Relaxed structures: I-42d MgGeAs2(100) on I41/amd CaCrO4(110)

1 cell of MgGeAs2(100) on 2 of CaCrO4(110), with [010] along [1-1-1]; the film is strained by +1.9% and −4.8% in the plane and +1.6% along its normal. The learned potential PET-MAD placed the film on the substrate, for up to three pairs of terminations. DFT then relaxed up to 6 Å on each side of the interface, with the rest of the substrate held and the rest of the film rigid, and the same atoms of each slab alone.

The interface (32 As, 16 Ca, 16 Cr, 16 Ge, 16 Mg and 64 O atoms), relaxed in r2SCAN+rVV10:
160
Lattice="5.9858 0 0 0.553 10.6678 0 0 0 60.48" pbc="T T F"
O 4.767 1.315 7.887
O 4.496 4.009 7.877
O 2.05 6.649 7.887
O 1.779 9.343 7.877
Cr 4.626 2.664 8.778
Cr 1.909 7.998 8.778
Ca 2.989 -0.001 8.954
Ca 6.258 5.333 8.954
O 3.267 2.35 9.69
O 5.973 2.98 9.704
O 0.551 7.684 9.69
O 3.256 8.314 9.704
O 1.309 0.356 10.474
O 1.951 4.981 10.483
O 4.578 5.69 10.474
O 5.221 10.315 10.483
Cr 5.985 0 11.392
Ca 1.634 2.667 11.353
Cr 3.268 5.334 11.392
Ca 4.903 8.001 11.353
O 5.737 1.328 12.31
O 3.524 4.003 12.305
O 3.021 6.662 12.31
O 0.808 9.337 12.305
O 2.731 1.326 12.995
O 0.539 4.006 12.998
O 6 6.66 12.995
O 3.809 9.34 12.998
Cr 2.993 0 13.919
Ca 4.628 2.667 13.919
Cr 0.277 5.334 13.919
Ca 1.911 8.001 13.919
O 4.31 0.377 14.845
O 4.945 4.957 14.845
O 1.593 5.711 14.845
O 2.229 10.291 14.845
O 0.318 2.29 15.544
O 2.952 3.044 15.544
O 3.587 7.624 15.544
O 6.221 8.378 15.544
Ca 0 0 16.471
Cr 1.635 2.667 16.471
Ca 3.269 5.334 16.471
Cr 4.904 8.001 16.471
O 1.897 1.322 17.396
O 1.373 4.011 17.396
O 5.166 6.656 17.396
O 4.642 9.345 17.396
O 4.889 1.322 18.096
O 4.366 4.011 18.096
O 2.173 6.656 18.096
O 1.649 9.345 18.096
Ca 2.993 0 19.022
Cr 4.628 2.667 19.022
Ca 0.277 5.334 19.022
Cr 1.911 8.001 19.022
O 3.311 2.29 19.948
O 5.945 3.044 19.948
O 0.594 7.624 19.948
O 3.228 8.378 19.948
O 1.317 0.377 20.648
O 1.952 4.957 20.648
O 4.586 5.711 20.648
O 5.222 10.291 20.648
Cr 0 0 21.574
Ca 1.635 2.667 21.574
Cr 3.269 5.334 21.574
Ca 4.904 8.001 21.574
O 5.736 1.327 22.512
O 3.541 3.992 22.477
O 3.015 6.652 22.523
O 0.819 9.334 22.494
O 2.744 1.294 23.111
O 0.599 4.007 23.211
O 6.032 6.691 23.167
O 3.836 9.29 23.266
Cr 2.95 0.002 24.083
Ca 4.639 2.682 24.072
Cr 0.292 5.358 24.082
Ca 1.898 8.011 24.149
O 2.139 10.306 24.944
O 4.937 4.966 24.955
O 4.189 0.451 25.078
O 1.548 5.785 25.071
O 2.901 3.115 25.611
O 0.224 2.402 25.904
O 6.151 8.419 25.952
O 3.516 7.674 26.053
Ca 5.92 0.078 26.401
Ca 3.298 5.317 26.43
Cr 1.675 2.742 26.642
Cr 4.913 7.9 26.918
O 2.027 1.248 27.438
O 5.2 6.367 27.59
O 1.652 4.15 27.674
O 4.723 9.042 28.13
Mg 6.117 4.965 28.562
As 4.575 2.866 28.745
As 1.45 0.205 28.855
Mg 4.005 9.508 29.904
Ge 0.265 1.798 30.188
Ge 3.469 4.102 30.436
As 4.83 5.903 31.146
As 2.091 8.261 31.446
As 4.852 0.353 31.511
As 1.639 3.213 31.606
Ge 3.627 7.171 32.922
Ge 0.849 9.716 32.934
Mg 3.343 1.791 33.033
Mg 0.28 4.811 33.076
As 5.239 8.44 34.277
As 1.679 0.424 34.432
As 2.256 5.789 34.434
As 4.966 3.107 34.59
Ge 0.413 1.768 35.981
Ge 3.528 4.439 35.976
Mg 0.674 7.11 36
Mg 3.819 9.772 35.996
As 1.97 3.106 37.295
As 4.973 0.455 37.452
As 4.948 5.758 37.45
As 2.249 8.441 37.609
Mg 3.39 1.776 39.019
Mg 0.549 4.438 39.015
Ge 3.682 7.102 39
Ge 0.811 9.773 38.995
As 5.239 8.44 40.314
As 1.679 0.424 40.469
As 2.256 5.789 40.471
As 4.966 3.107 40.627
Ge 0.413 1.768 42.018
Ge 3.528 4.439 42.014
Mg 0.674 7.11 42.037
Mg 3.819 9.772 42.033
As 1.97 3.106 43.333
As 4.973 0.455 43.49
As 4.948 5.758 43.488
As 2.249 8.441 43.646
Ge 3.682 7.102 45.037
Ge 0.811 9.773 45.032
Mg 3.39 1.776 45.056
Mg 0.549 4.438 45.052
As 5.239 8.44 46.351
As 1.679 0.424 46.506
As 2.256 5.789 46.508
As 4.966 3.107 46.664
Mg 3.989 9.891 47.962
Ge 0.361 1.767 48.081
Ge 3.541 4.425 48.063
Mg 0.669 7.132 48.122
As 1.973 3.053 49.411
As 2.443 8.587 49.483
As 4.873 5.709 49.629
As 5.078 0.4 49.657
Mg 2.737 0.882 50.633
Mg 0.937 4.912 50.895
Ge 3.752 7.329 51.078
Ge 1.238 9.914 51.137
As 5.959 8.215 52.449
As 1.847 6.596 52.64

The strained slab of I-42d MgGeAs2(100) alone (32 As, 16 Ge and 16 Mg atoms), relaxed in r2SCAN+rVV10:
64
Lattice="5.9858 0 0 0.553 10.6678 0 0 0 38.4" pbc="T T F"
As 2.22 1.461 7.043
As 4.163 3.011 7.255
Ge 0.335 2.156 8.638
Ge 3.015 4.769 8.618
Mg 3.457 10.45 8.886
Mg 1.066 6.507 9.115
As 5 0.624 10.078
As 4.752 5.837 10.067
As 1.735 3.402 10.198
As 2.162 8.607 10.254
Mg 3.331 1.961 11.664
Ge 3.641 7.286 11.656
Ge 0.712 9.935 11.687
Mg 0.328 4.72 11.821
As 5.167 8.603 13.01
As 1.606 0.587 13.165
As 2.184 5.952 13.167
As 4.894 3.27 13.323
Ge 0.341 1.931 14.714
Ge 3.455 4.602 14.709
Mg 0.602 7.273 14.733
Mg 3.746 9.935 14.729
As 1.898 3.269 16.028
As 4.9 0.618 16.185
As 4.876 5.921 16.183
As 2.177 8.604 16.341
Mg 0.477 4.601 17.747
Ge 3.61 7.265 17.733
Ge 0.739 9.936 17.728
Mg 3.318 1.939 17.752
As 5.167 8.603 19.047
As 1.606 0.587 19.202
As 2.184 5.952 19.204
As 4.894 3.27 19.36
Ge 3.455 4.602 20.747
Ge 0.341 1.931 20.751
Mg 0.602 7.273 20.77
Mg 3.746 9.935 20.766
As 1.898 3.269 22.066
As 4.9 0.618 22.223
As 4.876 5.921 22.221
As 2.177 8.604 22.379
Mg 3.318 1.939 23.789
Mg 0.477 4.601 23.785
Ge 3.61 7.265 23.77
Ge 0.739 9.936 23.765
As 5.167 8.603 25.084
As 1.606 0.587 25.239
As 2.184 5.952 25.241
As 4.894 3.27 25.397
Mg 3.916 10.054 26.695
Ge 0.288 1.93 26.814
Ge 3.469 4.588 26.795
Mg 0.596 7.295 26.855
As 1.901 3.216 28.144
As 2.371 8.75 28.216
As 5.006 0.563 28.39
As 4.801 5.872 28.361
Mg 2.665 1.045 29.366
Mg 0.865 5.076 29.628
Ge 3.68 7.492 29.811
Ge 1.166 10.077 29.87
As 5.886 8.378 31.182
As 1.774 6.76 31.373

The interface (32 As, 16 Ca, 16 Cr, 16 Ge, 16 Mg and 64 O atoms), relaxed in r2SCAN+rVV10:
160
Lattice="5.9858 0 0 0.553 10.6678 0 0 0 60.48" pbc="T T F"
O 4.767 1.315 7.637
O 4.496 4.009 7.628
O 2.05 6.649 7.637
O 1.779 9.343 7.628
Cr 4.626 2.664 8.529
Cr 1.909 7.998 8.529
Ca 2.989 -0.001 8.705
Ca 6.258 5.333 8.705
O 3.267 2.35 9.44
O 0.551 7.684 9.44
O 5.973 2.98 9.455
O 3.256 8.314 9.455
O 1.309 0.356 10.224
O 1.951 4.981 10.233
O 4.578 5.69 10.224
O 5.221 10.315 10.233
Cr 5.985 0 11.143
Ca 1.634 2.667 11.104
Cr 3.268 5.334 11.143
Ca 4.903 8.001 11.104
O 5.737 1.328 12.06
O 3.524 4.003 12.056
O 3.021 6.662 12.06
O 0.808 9.337 12.056
O 2.731 1.326 12.746
O 0.539 4.006 12.749
O 6 6.66 12.746
O 3.809 9.34 12.749
Cr 2.993 0 13.669
Ca 4.628 2.667 13.669
Cr 0.277 5.334 13.669
Ca 1.911 8.001 13.669
O 4.31 0.377 14.595
O 4.945 4.957 14.595
O 1.593 5.711 14.595
O 2.229 10.291 14.595
O 0.318 2.29 15.295
O 2.952 3.044 15.295
O 3.587 7.624 15.295
O 6.221 8.378 15.295
Ca 0 0 16.221
Cr 1.635 2.667 16.221
Ca 3.269 5.334 16.221
Cr 4.904 8.001 16.221
O 1.897 1.322 17.147
O 1.373 4.011 17.147
O 5.166 6.656 17.147
O 4.642 9.345 17.147
O 4.889 1.322 17.847
O 4.366 4.011 17.847
O 2.173 6.656 17.847
O 1.649 9.345 17.847
Ca 2.993 0 18.773
Cr 4.628 2.667 18.773
Ca 0.277 5.334 18.773
Cr 1.911 8.001 18.773
O 3.311 2.29 19.699
O 5.945 3.044 19.699
O 0.594 7.624 19.699
O 3.228 8.378 19.699
O 1.317 0.377 20.398
O 1.952 4.957 20.398
O 4.586 5.711 20.398
O 5.222 10.291 20.398
Cr 0 0 21.324
Ca 1.635 2.667 21.324
Cr 3.269 5.334 21.324
Ca 4.904 8.001 21.324
O 5.722 1.331 22.246
O 3.527 4.002 22.246
O 3.007 6.665 22.245
O 0.815 9.338 22.25
O 0.535 4.012 22.942
O 2.717 1.327 22.989
O 5.985 6.671 22.968
O 3.818 9.339 22.967
Ca 4.612 2.666 23.86
Cr 6.252 5.331 23.869
Ca 1.921 7.99 23.865
Cr 3.547 10.659 23.894
O 4.304 0.37 24.815
O 4.951 4.94 24.792
O 1.571 5.708 24.799
O 2.244 10.262 24.815
O 0.323 2.322 25.467
O 2.971 3.104 25.533
O 3.643 7.535 25.456
O 6.295 8.334 25.582
Ca 3.248 5.34 26.337
Cr 1.619 2.704 26.399
Cr 4.935 7.897 26.421
Ca 6.533 10.618 26.352
O 1.885 1.366 27.26
O 5.149 6.495 27.337
O 4.597 9.182 27.313
O 1.379 4.072 27.378
Mg 0.375 5.414 28.504
Ge 4.859 1.958 28.573
As 2.082 7.101 29.512
As 5.728 10.416 29.63
As 0.956 1.435 29.959
As 4.568 4.137 30.021
Mg 3.049 0.206 31.248
Ge 2.997 5.691 31.195
Mg 6.381 8.209 31.195
Ge 6.008 2.99 31.589
As 1.628 4.365 32.719
As 4.537 6.959 32.708
As 4.506 1.65 32.898
As 1.872 9.636 32.917
Ge 5.848 0.315 34.345
Ge 3.287 8.312 34.35
Mg 2.995 2.986 34.368
Mg 6.139 5.648 34.364
As 4.844 9.649 35.664
As 1.283 1.634 35.819
As 1.861 6.998 35.821
As 4.57 4.316 35.977
Mg 2.87 0.314 37.383
Ge 6.003 2.978 37.368
Ge 3.132 5.649 37.363
Mg 6.264 8.32 37.387
As 1.575 4.315 38.682
As 4.577 1.665 38.839
As 4.552 6.968 38.837
As 1.854 9.65 38.996
Ge 5.848 0.315 40.382
Mg 2.995 2.986 40.406
Mg 6.139 5.648 40.402
Ge 3.287 8.312 40.387
As 4.844 9.649 41.701
As 1.283 1.634 41.856
As 1.861 6.998 41.858
As 4.57 4.316 42.014
Mg 2.87 0.314 43.42
Ge 6.003 2.978 43.405
Ge 3.132 5.649 43.401
Mg 6.264 8.32 43.424
As 1.575 4.315 44.72
As 4.577 1.665 44.877
As 4.552 6.968 44.875
As 1.854 9.65 45.033
Ge 5.848 0.315 46.419
Mg 2.995 2.986 46.443
Mg 6.139 5.648 46.439
Ge 3.287 8.312 46.424
As 1.792 7.046 47.826
As 4.857 9.641 47.754
As 1.305 1.628 47.95
As 4.555 4.312 48.047
Ge 3.036 5.667 49.322
Mg 3.042 0.38 49.53
Ge 5.947 2.954 49.501
Mg 6.314 8.357 49.548
As 1.293 4.684 50.798
As 4.166 7.263 50.834
As 2.429 9.088 51.016
As 4.96 1.388 51.076
Mg 3.188 3.113 51.386
Ge 2.509 7.38 52.65

The strained slab of I-42d MgGeAs2(100) alone (32 As, 16 Ge and 16 Mg atoms), relaxed in r2SCAN+rVV10:
64
Lattice="5.9858 0 0 0.553 10.6678 0 0 0 38.4" pbc="T T F"
Ge 4.904 1.638 7.04
Mg 0.29 5.487 8.253
As 5.535 10.261 8.326
As 2.104 7.156 8.407
As 0.853 1.209 8.584
As 4.332 3.956 8.701
Mg 2.984 0.185 10.007
Ge 3.001 5.623 10.038
Mg 6.369 8.294 10.051
Ge 5.925 2.846 10.206
As 1.526 4.236 11.427
As 4.543 6.917 11.502
As 4.487 1.585 11.645
As 1.876 9.63 11.714
Ge 5.829 0.265 13.113
Mg 2.976 2.936 13.136
Mg 6.12 5.598 13.133
Ge 3.267 8.262 13.118
As 4.825 9.599 14.432
As 1.264 1.584 14.587
As 1.842 6.949 14.589
As 4.551 4.266 14.745
Ge 5.984 2.928 16.136
Ge 3.113 5.599 16.131
Mg 2.851 0.264 16.151
Mg 6.245 8.27 16.155
As 1.555 4.265 17.451
As 4.558 1.615 17.608
As 4.533 6.918 17.606
As 1.835 9.6 17.764
Ge 5.829 0.265 19.15
Mg 2.976 2.936 19.174
Mg 6.12 5.598 19.17
Ge 3.267 8.262 19.155
As 4.825 9.599 20.469
As 1.264 1.584 20.624
As 1.842 6.949 20.626
As 4.551 4.266 20.782
Mg 2.851 0.264 22.188
Ge 5.984 2.928 22.174
Ge 3.113 5.599 22.169
Mg 6.245 8.27 22.192
As 1.555 4.265 23.488
As 4.558 1.615 23.645
As 4.533 6.918 23.643
As 1.835 9.6 23.801
Ge 5.829 0.265 25.187
Mg 2.976 2.936 25.211
Mg 6.12 5.598 25.207
Ge 3.267 8.262 25.192
As 4.838 9.591 26.522
As 1.773 6.996 26.594
As 1.285 1.579 26.718
As 4.536 4.262 26.815
Ge 3.017 5.617 28.09
Mg 3.022 0.33 28.298
Ge 5.928 2.904 28.269
Mg 6.295 8.307 28.316
As 1.274 4.634 29.566
As 4.147 7.214 29.602
As 4.941 1.338 29.844
As 2.41 9.038 29.784
Mg 3.169 3.064 30.154
Ge 2.489 7.33 31.418
